Relaxed point defects in NiHf3S6 (C2/m)

Each is one defect in a periodic cell, named by the atoms that it adds and removes. Nearby atoms may have rearranged, and its site needn't be the most stable one. Unless it was free, the lattice is the bulk crystal's, which may come from another functional.

One S vacancy (Hf18Ni6S35), relaxed in r2SCAN:
59
Lattice="0 10.9195 0 9.4573 -16.3792 -0.1316 21.1963 -32.7584 -12.7474" pbc="T T T"
Ni 26.646 -42.022 -12.166
Ni 23.535 -36.497 -12.144
Ni 20.429 -31.013 -11.867
S 27.786 -43.901 -11.638
S 27.749 -40.17 -11.624
S 24.57 -38.421 -11.614
S 27.699 -36.573 -11.641
S 24.617 -34.68 -11.59
S 21.452 -32.962 -11.573
S 24.511 -31.093 -11.558
S 21.404 -25.67 -11.55
Hf 25.719 -36.528 -10.161
Hf 25.647 -32.914 -10.152
Hf 25.66 -40.223 -10.134
Hf 22.491 -34.677 -10.113
Hf 19.347 -25.635 -10.059
Hf 22.468 -31.139 -10.006
Hf 19.344 -29.357 -9.965
Hf 22.627 -27.223 -10.005
Hf 19.349 -21.987 -10.018
S 23.493 -29.243 -8.754
S 23.561 -32.938 -8.656
S 20.473 -27.512 -8.716
S 17.276 -25.648 -8.568
S 20.421 -23.827 -8.63
S 17.249 -22.001 -8.586
S 17.263 -18.372 -8.574
S 20.404 -31.141 -8.498
S 14.16 -20.11 -8.471
S 15.874 -23.653 -4.784
S 15.894 -20.025 -4.786
S 12.713 -18.21 -4.771
S 15.871 -16.38 -4.808
S 12.719 -14.561 -4.754
S 12.712 -10.916 -4.775
S 9.556 -12.755 -4.713
S 9.565 -9.104 -4.722
S 9.545 -5.439 -4.719
Hf 13.799 -20.021 -3.351
Hf 13.778 -16.394 -3.352
Hf 10.637 -14.562 -3.284
Hf 13.774 -12.728 -3.342
Hf 10.624 -10.935 -3.31
Hf 7.489 -9.107 -3.256
Hf 10.619 -7.258 -3.316
Hf 7.48 -5.462 -3.218
Hf 7.481 -1.814 -3.232
S 11.741 -16.389 -1.848
S 11.676 -12.771 -1.84
S 8.595 -10.916 -1.797
S 11.68 -9.059 -1.833
S 8.541 -7.318 -1.8
S 5.432 -5.46 -1.751
S 5.373 -1.858 -1.761
S 8.562 -3.563 -1.694
S 5.371 1.847 -1.729
Ni 9.604 -5.466 -1.241
Ni 6.467 -0.028 -1.201
Ni 3.309 5.444 -1.172
